Relaxed crystal structures

PdSnAs (P21/c), relaxed in r2SCAN:
{"group": "P2_1/c", "cell": {"a": 6.647, "b": 6.512, "c": 6.594, "beta": 120.49}, "sites": [["Pd", "4e", 0.2219, 0.0112, 0.4985], ["Sn", "4e", 0.3376, 0.6348, 0.6868], ["As", "4e", 0.1586, 0.1322, 0.8252]]}

FeS (P4/nmm), no spin, relaxed in r2SCAN:
{"group": "P4/nmm", "origin": 1, "cell": {"a": 3.558, "c": 5.249}, "sites": [["Fe", "2a", 0, 0, 0], ["S", "2c", 0, 0.5, 0.2293]]}

GeIrS (P21/c), relaxed in r2SCAN:
{"group": "P2_1/c", "cell": {"a": 5.961, "b": 5.952, "c": 6.01, "beta": 110.92}, "sites": [["Ir", "4e", 0.2163, 0.0046, 0.2004], ["Ge", "4e", 0.3547, 0.6305, 0.1227], ["S", "4e", 0.1577, 0.1241, 0.8099]]}
